Relaxed surfaces of Os2SeTe3 (P21)

Miller indices refer to the conventional cell with roughly a = 6.3 Å, b = 6.3 Å, c = 6.3 Å, beta = 90.2°. A slab's termination, or an adsorbate's site, needn't be the most stable one. Unless it was free, the lattice is the bulk crystal's, which may come from another functional.

A (001) slab (8 Os, 4 Se and 12 Te atoms), relaxed in r2SCAN+rVV10:
24
Lattice="6.3156 0 0 0 6.3135 0 0 0 25.5066" pbc="T T F"
Te 5.462 5.427 7.104
Se 2.294 3.965 7.37
Os 3.181 6.175 8.103
Os 0.092 3.195 8.158
Te 0.816 0.757 8.742
Te 3.976 2.307 8.732
Te 3.979 5.437 10.367
Te 0.818 3.879 10.458
Os 3.191 3.077 11.205
Os 6.312 6.263 11.154
Te 2.367 0.712 12
Se 5.546 2.277 11.96
Se 2.389 3.826 13.546
Te 5.525 5.391 13.506
Os 0.033 3.026 14.302
Os 3.154 6.154 14.352
Te 3.975 2.224 15.049
Te 0.821 0.666 15.139
Te 0.818 3.796 16.774
Te 3.974 5.346 16.764
Os 3.25 2.908 17.349
Os 0.023 6.241 17.403
Se 5.452 2.138 18.136
Te 2.304 0.676 18.403

A (001) slab (8 Os, 4 Se and 12 Te atoms), relaxed in r2SCAN+rVV10:
24
Lattice="6.3156 0 0 0 6.3135 0 0 0 25.4561" pbc="T T F"
Te 4.015 5.455 7.11
Te 0.873 3.932 7.261
Os 6.276 6.259 8.09
Os 3.147 3.188 8.241
Se 5.524 2.293 8.741
Te 2.352 0.758 8.764
Te 5.51 5.374 10.311
Se 2.371 3.836 10.393
Os 0.042 3.028 11.103
Os 3.154 6.15 11.119
Te 3.967 2.222 11.93
Te 0.802 0.65 11.953
Te 0.81 3.776 13.526
Te 3.96 5.347 13.503
Os 6.312 6.161 14.337
Os 3.2 2.97 14.353
Te 2.352 0.623 15.146
Se 5.528 2.161 15.064
Se 2.366 3.705 16.715
Te 5.51 5.239 16.692
Os 6.304 2.81 17.215
Os 3.118 6.052 17.366
Te 4.031 2.066 18.195
Te 0.857 0.542 18.346

A (010) slab (8 Os, 4 Se and 12 Te atoms), relaxed in r2SCAN+rVV10 with the first 12 atoms held:
24
Lattice="6.3135 0 0 -0.1054 6.3155 0 0 0 25.4541" pbc="T T F"
Te 0.72 5.563 10.348
Se 3.924 0.798 10.374
Os 6.257 1.575 11.14
Os 3.084 4.772 11.172
Te 2.328 2.351 11.948
Te 5.451 3.935 11.949
Te 5.488 0.752 13.506
Se 2.284 5.517 13.532
Os 3.124 1.544 14.33
Os -0.049 4.74 14.298
Te 0.757 2.38 15.106
Te 3.88 3.965 15.105
Te 5.424 0.72 7.134
Se 2.214 5.583 7.348
Os 0.002 4.798 8.074
Os 3.173 1.448 8.209
Te 0.77 2.381 8.726
Te 3.906 3.941 8.734
Se 3.936 0.806 16.734
Te 0.707 5.589 16.716
Os 3.115 4.763 17.342
Os 6.262 1.652 17.362
Te 2.255 2.427 18.259
Te 5.372 3.956 18.349

A (102) slab (16 Os, 8 Se and 24 Te atoms), relaxed in r2SCAN+rVV10:
48
Lattice="6.3156 0 0 0 14.0242 0 0 0 25.6959" pbc="T T F"
Te 4.947 1.962 8.044
Te 4.183 9.293 8.094
Te 3.874 5.79 8.157
Se 5.87 12.744 8.22
Os 2.888 3.507 8.723
Os 0.117 10.407 8.664
Se 1.95 1.211 8.784
Te 0.47 4.518 8.893
Te 0.945 7.934 8.908
Te 2.512 11.445 8.875
Os 3.772 13.702 8.942
Os 6.246 0.564 10.019
Os 3.279 7.619 9.988
Te 3.898 3.754 11.042
Se 5.572 7.234 11.032
Te 5.578 10.691 11.005
Te 4.038 0.248 11.352
Os 6.256 4.827 11.409
Os 3.245 11.784 11.391
Se 2.443 9.331 11.725
Te 0.768 2.38 11.809
Te 2.329 5.918 11.781
Te 0.88 12.901 11.766
Os 6.314 8.932 12.769
Os 3.156 2.068 12.927
Te 5.487 5.082 13.914
Te 3.926 8.62 13.886
Te 4.038 12.123 13.93
Se 5.601 1.669 13.97
Os 3.098 6.173 14.287
Te 0.88 10.752 14.344
Os 0.087 13.24 14.305
Te 2.421 0.308 14.691
Se 2.414 3.766 14.664
Te 0.74 7.246 14.654
Os 0.121 3.38 15.708
Os 3.088 10.436 15.677
Te 4.103 3.066 16.788
Te 3.628 6.481 16.803
Os 0.614 11.322 16.754
Te 5.67 13.579 16.821
Se 5.108 9.788 16.912
Os 3.275 0.593 17.032
Os 6.046 7.493 16.973
Te 0.716 5.209 17.539
Se 2.712 12.28 17.476
Te 1.025 1.707 17.602
Te 1.789 9.038 17.652

A (100) slab (8 Os, 4 Se and 12 Te atoms), relaxed in r2SCAN+rVV10 with the first 12 atoms held:
24
Lattice="6.3156 0 0 0 6.3164 0 0 0 25.4514" pbc="T T F"
Te 0.805 2.473 10.339
Te 2.362 5.656 10.323
Os 6.312 4.845 11.105
Os 3.154 1.682 11.166
Te 5.52 0.871 11.949
Te 3.963 4.054 11.933
Se 2.388 0.943 13.511
Te 0.804 4.11 13.503
Os 0.029 1.702 14.299
Os 3.187 4.93 14.285
Te 3.962 2.522 15.082
Se 5.546 5.689 15.073
Te 0.856 3.936 7.181
Se 2.332 0.758 7.307
Os 0.105 1.608 8.1
Os 3.149 4.876 8.076
Te 3.982 2.433 8.694
Se 5.533 5.599 8.695
Te 0.789 2.589 16.7
Te 2.34 5.759 16.674
Os 3.194 1.818 17.349
Os 6.221 4.992 17.25
Te 5.473 0.91 18.309
Te 3.956 4.098 18.315
